Relaxed structures from a DFT study of interstitial H at the As core of the 30° Shockley partial in GaAs (F-43m)

They can include metastable forms and reference structures, such as a clean host or a free molecule. Learned potentials proposed many of the starting structures, and made any amorphous part.

The defect in the dipole's cell (As288Ga288H, charge +1), relaxed in r2SCAN:
577
Lattice="21.4436 -19.6645 0.9696 20.3312 19.6645 -0.8532 0 0 16.0337" pbc="T T T"
As 12.493 9.406 -0.364
Ga 28.725 10.241 -0.284
As 17.188 6.129 -0.188
As 24.15 6.126 -0.154
Ga 19.508 6.939 -0.155
Ga 26.457 6.943 -0.205
As 19.487 9.396 -0.168
As 26.427 9.396 -0.21
Ga 14.826 10.212 -0.238
Ga 21.803 10.21 -0.162
As 14.854 12.675 -0.208
Ga 24.124 13.491 -0.153
Ga 17.244 3.673 -0.121
Ga 24.217 3.672 -0.098
As 21.811 12.669 -0.126
Ga 17.184 13.485 -0.138
As 24.163 15.948 -0.076
Ga 22.027 0.399 0.043
As 17.253 15.943 -0.048
Ga 19.583 16.776 -0.025
As 12.866 -0.438 0.083
Ga 15.138 0.392 0.065
Ga 26.864 -2.859 0.238
Ga 12.943 -2.886 0.292
As 31.643 -3.588 0.395
Ga 10.716 -6.22 0.495
Ga 31.624 -6.071 0.494
As 10.688 -3.804 0.477
As 8.392 -6.99 0.6
Ga 6.138 -2.872 0.715
As 6.244 -0.402 0.831
Ga 33.997 -2.812 0.86
Ga 3.98 0.428 0.964
As 41.22 -0.424 1.1
Ga 38.932 0.412 1.165
As 4.227 2.882 1.202
As 34.163 -0.371 1.289
Ga 6.584 3.694 1.251
As 6.638 6.151 1.363
Ga 34.49 3.746 1.508
As 34.529 6.187 1.541
Ga 8.985 6.928 1.545
Ga 11.328 10.251 1.614
As 11.396 2.801 1.661
As 32.191 2.992 1.679
As 13.679 6.119 1.716
Ga 29.909 7 1.675
As 29.891 9.439 1.695
Ga 13.72 3.655 1.788
As 27.622 6.136 1.791
Ga 16.006 6.937 1.8
As 15.995 9.397 1.78
As 22.957 9.389 1.839
Ga 18.32 10.209 1.832
Ga 25.267 10.202 1.804
As 25.259 12.652 1.837
As 18.428 2.855 1.905
As 25.382 2.856 1.91
Ga 20.739 3.668 1.917
Ga 27.68 3.68 1.852
As 20.675 6.123 1.857
Ga 22.987 6.935 1.85
As 18.338 12.669 1.87
Ga 20.659 13.488 1.886
As 23.221 -0.419 2.046
As 30.044 -0.411 1.955
Ga 25.522 0.402 2.009
As 20.714 15.946 1.973
Ga 23.032 16.78 1.951
As 16.279 -0.418 2.098
Ga 11.698 0.381 2.062
Ga 18.573 0.404 2.058
As 18.73 -16.789 2.212
Ga 21.043 -15.957 2.174
As 21.044 -3.684 2.188
Ga 16.399 -2.87 2.213
Ga 23.357 -2.872 2.191
As 21.11 -13.502 2.255
Ga 16.5 -12.669 2.315
Ga 23.432 -12.683 2.261
As 16.505 -10.219 2.338
As 23.453 -10.226 2.291
Ga 18.814 -9.405 2.293
Ga 25.779 -9.414 2.332
As 18.792 -6.952 2.275
As 25.77 -6.956 2.306
Ga 21.104 -6.139 2.258
As 14.104 -3.699 2.295
As 28.054 -3.68 2.284
Ga 30.374 -2.824 2.322
Ga 14.154 -6.151 2.352
Ga 28.096 -6.137 2.378
Ga 32.169 0.652 2.384
As 30.45 -10.258 2.48
Ga 11.878 -9.435 2.464
As 11.862 -6.996 2.491
As 32.793 -6.936 2.533
Ga 9.551 -3.04 2.511
Ga 7.23 -6.201 2.622
As 7.236 -3.762 2.685
As 9.571 -0.61 2.746
Ga 35.133 -6.154 2.754
As 35.19 -3.694 2.844
Ga 37.544 -2.893 2.932
Ga 7.378 0.437 2.854
As 2.845 -0.418 2.963
Ga 0.559 0.42 3.027
As 37.788 -0.439 3.151
Ga 35.504 0.364 3.256
As 7.756 2.852 3.268
As 35.617 2.853 3.465
Ga 10.149 3.577 3.594
As 10.154 6.066 3.587
Ga 33.381 6.989 3.564
As 12.49 9.401 3.645
Ga 31.086 3.847 3.693
As 31.051 6.261 3.683
Ga 12.484 6.923 3.693
Ga 28.736 10.221 3.723
As 14.926 2.843 3.835
As 28.842 2.86 3.844
As 17.185 6.124 3.82
Ga 26.462 6.946 3.801
As 19.485 9.393 3.839
As 26.43 9.397 3.797
Ga 14.821 10.214 3.772
Ga 21.802 10.208 3.847
As 14.844 12.68 3.803
As 21.915 2.853 3.931
Ga 17.245 3.668 3.888
Ga 24.218 3.669 3.909
As 24.156 6.124 3.852
Ga 19.505 6.936 3.854
As 21.811 12.666 3.882
Ga 17.175 13.485 3.875
Ga 24.124 13.485 3.857
As 24.168 15.945 3.933
Ga 22.061 0.4 4.04
Ga 28.916 0.379 3.98
As 17.233 15.944 3.972
Ga 19.561 16.775 3.988
As 19.767 -0.417 4.057
As 26.63 -0.422 4.056
Ga 15.102 0.396 4.092
As 22.185 -16.782 4.173
Ga 17.577 -15.964 4.23
Ga 24.515 -15.952 4.179
As 17.577 -3.691 4.213
As 24.533 -3.69 4.219
Ga 19.878 -2.87 4.183
As 12.807 -0.434 4.172
As 17.642 -13.506 4.304
As 24.587 -13.496 4.269
Ga 19.953 -12.683 4.266
Ga 26.92 -12.683 4.328
As 19.969 -10.226 4.295
Ga 22.286 -9.411 4.291
As 15.33 -6.964 4.339
As 22.27 -6.955 4.272
Ga 17.633 -6.143 4.281
Ga 24.59 -6.145 4.295
Ga 12.951 -2.886 4.304
Ga 26.852 -2.868 4.253
H 9.802 -0.583 4.257
As 13.05 -10.242 4.439
As 26.952 -10.221 4.351
Ga 15.351 -9.412 4.354
As 29.299 -6.934 4.407
As 31.659 -3.585 4.4
Ga 29.287 -9.408 4.457
Ga 10.701 -6.199 4.518
Ga 31.629 -6.069 4.499
As 10.676 -3.754 4.542
As 8.39 -7 4.608
Ga 6.151 -2.898 4.729
Ga 34.037 -2.849 4.854
As 6.3 -0.429 4.877
Ga 32.252 0.648 4.868
Ga 4.017 0.424 4.977
As 41.157 -0.423 5.125
Ga 38.867 0.414 5.206
As 4.23 2.881 5.21
As 34.376 -0.436 5.284
Ga 6.582 3.692 5.268
As 6.638 6.15 5.371
Ga 34.51 3.75 5.485
As 34.537 6.188 5.549
As 32.227 2.972 5.644
Ga 8.984 6.928 5.553
Ga 11.326 10.252 5.621
As 11.379 2.774 5.693
As 13.672 6.106 5.727
Ga 29.904 7.002 5.715
As 29.892 9.436 5.718
Ga 13.716 3.639 5.801
Ga 27.672 3.682 5.831
As 27.616 6.137 5.8
Ga 16.001 6.929 5.808
As 15.992 9.391 5.786
As 22.958 9.388 5.847
Ga 18.318 10.203 5.84
Ga 25.268 10.198 5.812
As 25.258 12.648 5.848
As 18.438 2.856 5.91
As 25.375 2.855 5.92
Ga 20.747 3.67 5.925
As 20.679 6.124 5.864
Ga 22.991 6.934 5.856
As 18.337 12.662 5.875
Ga 20.656 13.483 5.892
As 30.242 -0.354 5.951
Ga 18.612 0.406 6.046
Ga 25.486 0.4 6.047
As 20.708 15.941 5.974
Ga 23.022 16.778 5.953
As 16.331 -0.425 6.07
As 23.196 -0.422 6.072
As 18.715 -16.787 6.225
Ga 21.031 -15.954 6.186
As 21.043 -3.687 6.203
Ga 16.421 -2.879 6.213
Ga 23.354 -2.874 6.204
Ga 11.654 0.366 6.226
As 21.104 -13.499 6.265
Ga 16.506 -12.667 6.321
Ga 23.425 -12.676 6.272
As 23.453 -10.219 6.3
Ga 18.816 -9.406 6.305
Ga 25.78 -9.406 6.343
As 18.792 -6.953 6.289
As 25.777 -6.946 6.315
Ga 21.104 -6.141 6.27
As 14.132 -3.718 6.286
As 28.076 -3.659 6.289
Ga 30.402 -2.787 6.32
As 16.508 -10.219 6.351
Ga 14.171 -6.169 6.352
Ga 28.107 -6.122 6.384
As 30.449 -10.259 6.487
Ga 11.888 -9.469 6.458
As 11.886 -7.039 6.465
As 32.788 -6.935 6.544
Ga 7.232 -6.212 6.632
Ga 9.535 -3.026 6.618
As 7.227 -3.772 6.713
Ga 35.127 -6.153 6.773
As 35.173 -3.691 6.879
As 2.827 -0.419 6.945
Ga 7.346 0.43 6.949
Ga 37.521 -2.881 6.953
Ga 0.552 0.425 7.011
As 9.524 -0.623 7.226
As 37.703 -0.419 7.204
Ga 35.406 0.441 7.344
As 7.754 2.852 7.284
As 35.597 2.899 7.487
Ga 10.149 3.595 7.616
As 10.152 6.078 7.596
Ga 33.378 6.981 7.577
Ga 31.087 3.727 7.681
As 31.071 6.177 7.684
Ga 12.485 6.928 7.701
As 12.491 9.404 7.652
Ga 28.726 10.225 7.732
As 14.946 2.848 7.842
As 28.814 2.883 7.844
As 17.192 6.131 7.828
Ga 26.457 6.938 7.812
As 19.485 9.395 7.848
As 26.427 9.389 7.807
Ga 14.824 10.21 7.779
As 14.851 12.673 7.809
Ga 29 0.438 7.916
As 21.914 2.852 7.943
Ga 17.258 3.677 7.893
Ga 24.218 3.671 7.919
As 24.15 6.124 7.863
Ga 19.511 6.939 7.861
Ga 21.802 10.207 7.855
As 21.804 12.663 7.891
Ga 17.181 13.483 7.88
Ga 24.116 13.479 7.864
As 24.138 15.934 7.94
As 26.699 -0.41 8.035
As 17.245 15.942 7.97
Ga 19.572 16.775 7.994
As 12.974 -0.464 8.132
As 19.743 -0.417 8.082
Ga 15.218 0.409 8.065
Ga 22.038 0.399 8.063
As 22.183 -16.78 8.178
Ga 17.575 -15.958 8.247
Ga 24.513 -15.948 8.186
As 17.572 -3.69 8.23
As 24.542 -3.683 8.227
Ga 19.874 -2.87 8.196
As 17.64 -13.501 8.317
As 24.585 -13.494 8.274
Ga 19.951 -12.681 8.278
Ga 26.92 -12.688 8.339
As 19.971 -10.225 8.306
Ga 22.288 -9.408 8.302
As 22.274 -6.952 8.282
Ga 17.628 -6.144 8.294
Ga 24.595 -6.139 8.303
Ga 12.993 -2.925 8.3
Ga 26.863 -2.859 8.255
As 26.951 -10.224 8.36
Ga 15.344 -9.418 8.366
As 15.324 -6.967 8.356
As 29.295 -6.935 8.417
As 31.642 -3.587 8.412
As 13.039 -10.241 8.46
Ga 29.285 -9.409 8.464
Ga 10.736 -6.31 8.495
Ga 31.623 -6.07 8.51
As 10.761 -3.901 8.494
As 8.394 -7.007 8.614
Ga 6.106 -2.899 8.735
Ga 33.997 -2.812 8.877
As 6.14 -0.426 8.879
Ga 3.901 0.445 8.991
As 41.198 -0.425 9.127
Ga 38.916 0.413 9.188
As 4.219 2.888 9.221
As 34.164 -0.37 9.306
Ga 6.587 3.684 9.285
As 6.636 6.145 9.384
Ga 34.49 3.746 9.53
As 34.53 6.186 9.568
Ga 8.982 6.931 9.564
Ga 11.327 10.252 9.63
As 11.425 2.808 9.683
As 32.191 2.991 9.698
As 13.686 6.128 9.731
Ga 29.909 6.998 9.693
As 29.893 9.436 9.715
As 9.582 -0.626 9.766
Ga 13.741 3.67 9.805
As 27.622 6.135 9.809
Ga 16.013 6.942 9.817
As 15.998 9.401 9.797
Ga 18.322 10.211 9.85
Ga 25.271 10.205 9.819
As 18.434 2.857 9.922
As 25.382 2.856 9.929
Ga 20.744 3.671 9.934
Ga 27.68 3.68 9.87
As 20.678 6.125 9.874
Ga 22.99 6.938 9.867
As 22.961 9.392 9.856
As 18.338 12.67 9.887
As 25.265 12.657 9.85
Ga 20.657 13.486 9.905
As 30.044 -0.411 9.973
Ga 25.522 0.403 10.029
As 20.707 15.944 9.99
Ga 23.023 16.777 9.969
As 16.297 -0.418 10.118
As 23.221 -0.419 10.07
Ga 11.771 0.391 10.056
Ga 18.586 0.407 10.079
As 18.724 -16.788 10.231
Ga 21.035 -15.954 10.194
As 21.046 -3.684 10.212
Ga 16.415 -2.872 10.231
Ga 23.358 -2.871 10.211
As 21.106 -13.5 10.274
Ga 16.5 -12.669 10.336
Ga 23.427 -12.68 10.282
As 23.451 -10.224 10.31
Ga 18.815 -9.406 10.314
As 18.794 -6.953 10.298
As 25.769 -6.954 10.325
Ga 21.105 -6.139 10.279
As 14.126 -3.711 10.317
As 28.053 -3.679 10.302
Ga 30.373 -2.823 10.339
As 16.506 -10.22 10.362
Ga 25.777 -9.411 10.352
Ga 14.162 -6.162 10.368
Ga 28.095 -6.136 10.395
Ga 9.567 -3.012 10.423
Ga 32.169 0.652 10.403
As 30.448 -10.256 10.495
Ga 11.882 -9.447 10.488
As 11.87 -7.01 10.516
As 32.792 -6.935 10.55
Ga 7.239 -6.195 10.633
As 7.254 -3.753 10.686
Ga 35.132 -6.154 10.771
Ga 7.493 0.406 10.769
As 35.188 -3.694 10.862
Ga 37.542 -2.893 10.952
As 2.816 -0.422 10.99
Ga 0.538 0.423 11.054
As 37.784 -0.439 11.176
Ga 35.501 0.363 11.279
As 7.801 2.826 11.274
As 35.616 2.851 11.486
Ga 10.178 3.596 11.616
As 10.161 6.08 11.597
Ga 33.379 6.997 11.589
Ga 31.086 3.849 11.711
As 31.051 6.263 11.702
Ga 12.491 6.931 11.71
As 12.494 9.407 11.661
Ga 28.737 10.233 11.739
As 17.189 6.128 11.837
Ga 26.464 6.952 11.818
As 26.432 9.404 11.814
Ga 14.824 10.218 11.789
As 14.846 12.683 11.82
As 14.93 2.856 11.853
As 28.843 2.861 11.862
Ga 17.25 3.672 11.905
Ga 24.218 3.672 11.927
As 24.157 6.127 11.87
Ga 19.508 6.939 11.871
As 19.488 9.396 11.856
Ga 21.805 10.212 11.863
As 21.817 12.67 11.897
Ga 17.177 13.487 11.894
Ga 24.132 13.491 11.871
As 24.181 15.949 11.941
Ga 28.916 0.38 11.998
As 21.914 2.855 11.95
As 17.236 15.945 11.991
Ga 19.565 16.775 12.009
As 12.778 -0.435 12.146
As 19.759 -0.416 12.086
As 26.631 -0.422 12.076
Ga 15.078 0.408 12.084
Ga 22.055 0.402 12.062
As 22.181 -16.781 12.191
Ga 24.514 -15.951 12.201
As 17.573 -3.687 12.24
As 24.534 -3.689 12.238
Ga 19.875 -2.869 12.205
Ga 17.575 -15.963 12.251
As 17.642 -13.505 12.324
As 24.586 -13.495 12.287
Ga 19.952 -12.683 12.287
Ga 26.921 -12.684 12.349
As 19.97 -10.226 12.316
Ga 22.286 -9.41 12.311
As 22.27 -6.954 12.292
Ga 17.63 -6.14 12.302
Ga 24.59 -6.144 12.314
Ga 12.937 -2.886 12.299
Ga 26.852 -2.867 12.272
As 26.952 -10.222 12.367
Ga 15.349 -9.407 12.376
As 15.326 -6.959 12.366
As 29.299 -6.933 12.424
As 31.659 -3.585 12.417
As 13.047 -10.231 12.471
Ga 29.287 -9.408 12.474
Ga 10.683 -6.141 12.502
Ga 31.629 -6.07 12.517
As 10.644 -3.679 12.502
As 8.389 -6.985 12.623
Ga 6.168 -2.889 12.734
As 6.384 -0.429 12.821
Ga 34.037 -2.85 12.872
Ga 4.079 0.418 12.948
Ga 32.252 0.648 12.886
As 41.158 -0.424 13.155
Ga 38.868 0.414 13.231
As 4.248 2.875 13.217
As 34.374 -0.437 13.304
Ga 6.605 3.672 13.278
As 6.648 6.138 13.379
Ga 34.509 3.752 13.505
As 34.537 6.191 13.569
Ga 8.989 6.929 13.569
Ga 11.328 10.253 13.639
As 11.394 2.801 13.693
As 32.227 2.973 13.661
As 13.679 6.119 13.743
Ga 29.904 7.012 13.732
As 29.889 9.45 13.736
Ga 13.718 3.654 13.82
Ga 27.672 3.686 13.848
As 27.618 6.142 13.817
Ga 16.006 6.938 13.825
As 15.997 9.398 13.803
Ga 25.272 10.209 13.83
As 18.431 2.857 13.93
As 25.376 2.857 13.937
Ga 20.743 3.67 13.943
As 20.678 6.125 13.882
Ga 22.991 6.938 13.873
As 22.961 9.393 13.864
Ga 18.322 10.209 13.857
As 18.344 12.667 13.892
As 25.268 12.661 13.864
Ga 20.664 13.488 13.909
As 30.242 -0.354 13.969
As 20.726 15.946 13.99
Ga 23.046 16.783 13.966
As 16.278 -0.415 14.09
As 23.195 -0.421 14.091
Ga 11.534 0.365 14.111
Ga 18.574 0.405 14.064
Ga 25.485 0.402 14.065
As 18.717 -16.788 14.243
Ga 21.033 -15.956 14.205
As 21.041 -3.685 14.222
Ga 16.392 -2.868 14.229
Ga 23.352 -2.873 14.222
As 21.106 -13.5 14.284
Ga 16.506 -12.665 14.341
Ga 23.427 -12.678 14.291
As 23.455 -10.22 14.318
Ga 18.815 -9.404 14.324
As 18.79 -6.951 14.308
As 25.779 -6.946 14.332
Ga 21.102 -6.139 14.289
As 14.097 -3.694 14.309
As 28.077 -3.66 14.306
Ga 30.403 -2.787 14.338
As 16.507 -10.216 14.371
Ga 25.781 -9.406 14.36
Ga 14.152 -6.145 14.368
Ga 28.108 -6.123 14.402
As 30.451 -10.258 14.502
Ga 11.872 -9.418 14.475
As 11.852 -6.974 14.48
As 32.789 -6.934 14.561
Ga 9.527 -2.867 14.572
Ga 7.239 -6.18 14.651
As 7.252 -3.741 14.721
Ga 35.128 -6.152 14.791
As 35.175 -3.691 14.897
As 2.888 -0.415 14.942
Ga 7.492 0.406 14.887
Ga 37.524 -2.881 14.971
Ga 0.597 0.42 15.021
As 9.628 -0.562 15.224
As 37.703 -0.42 15.225
As 7.761 2.846 15.297
Ga 35.407 0.44 15.362
As 35.599 2.898 15.503
Ga 10.141 3.594 15.615
As 10.156 6.079 15.61
Ga 33.373 6.995 15.589
Ga 31.087 3.73 15.697
As 31.07 6.182 15.699
Ga 12.485 6.93 15.718
Ga 29.001 0.439 15.932
As 14.932 2.843 15.861
As 28.814 2.885 15.859
As 21.912 2.853 15.96
As 19.727 -0.415 16.093
As 26.701 -0.409 16.05
As 22.196 -16.783 16.191
Ga 24.527 -15.958 16.197
As 17.556 -3.683 16.242
As 24.543 -3.683 16.243
Ga 19.862 -2.868 16.211
Ga 17.577 -15.959 16.264
As 17.642 -13.501 16.333
As 24.592 -13.5 16.288
Ga 19.953 -12.682 16.295
Ga 26.927 -12.692 16.346
As 19.973 -10.225 16.322
Ga 22.289 -9.408 16.319
As 22.275 -6.952 16.297
Ga 17.618 -6.137 16.308
Ga 24.596 -6.139 16.32
As 26.954 -10.227 16.373
Ga 15.339 -9.407 16.381
As 15.311 -6.955 16.369
As 29.296 -6.936 16.434
As 13.031 -10.221 16.467
Ga 29.287 -9.411 16.481
